Relaxed crystal structures

YNi6Ge4 (P-6m2), relaxed in r2SCAN:
{"group": "P-6m2", "cell": {"a": 6.753, "c": 3.748}, "sites": [["Y", "1a", 0, 0, 0], ["Ni", "3j", 0.5369, 0.4631, 0], ["Ni", "3k", 0.2057, 0.7943, 0.5], ["Ge", "1c", "1/3", "2/3", 0], ["Ge", "3k", 0.8079, 0.1921, 0.5]]}

TmNi4Ge (Cmmm), relaxed in r2SCAN:
{"group": "Cmmm", "cell": {"a": 4.952, "b": 8.215, "c": 3.965}, "sites": [["Tm", "2a", 0, 0, 0], ["Ni", "4f", 0.25, 0.25, 0.5], ["Ni", "4i", 0, 0.334, 0], ["Ge", "2c", 0.5, 0, 0.5]]}

TaNi9Ge2 (P4/mmm), relaxed in r2SCAN:
{"group": "P4/mmm", "cell": {"a": 3.577, "c": 10.644}, "sites": [["Ta", "1a", 0, 0, 0], ["Ni", "1c", 0.5, 0.5, 0], ["Ni", "2e", 0, 0.5, 0.5], ["Ni", "2h", 0.5, 0.5, 0.3354], ["Ni", "4i", 0, 0.5, 0.1704], ["Ge", "2g", 0, 0, 0.3388]]}

YNi6Ge4 (R-3m), relaxed in r2SCAN:
{"group": "R-3m", "cell": {"a": 5.085, "c": 19.548}, "sites": [["Y", "3a", 0, 0, 0], ["Ni", "18h", 0.4968, 0.5032, 0.0999], ["Ge", "6c", 0, 0, 0.1382], ["Ge", "6c", 0, 0, 0.3316]]}
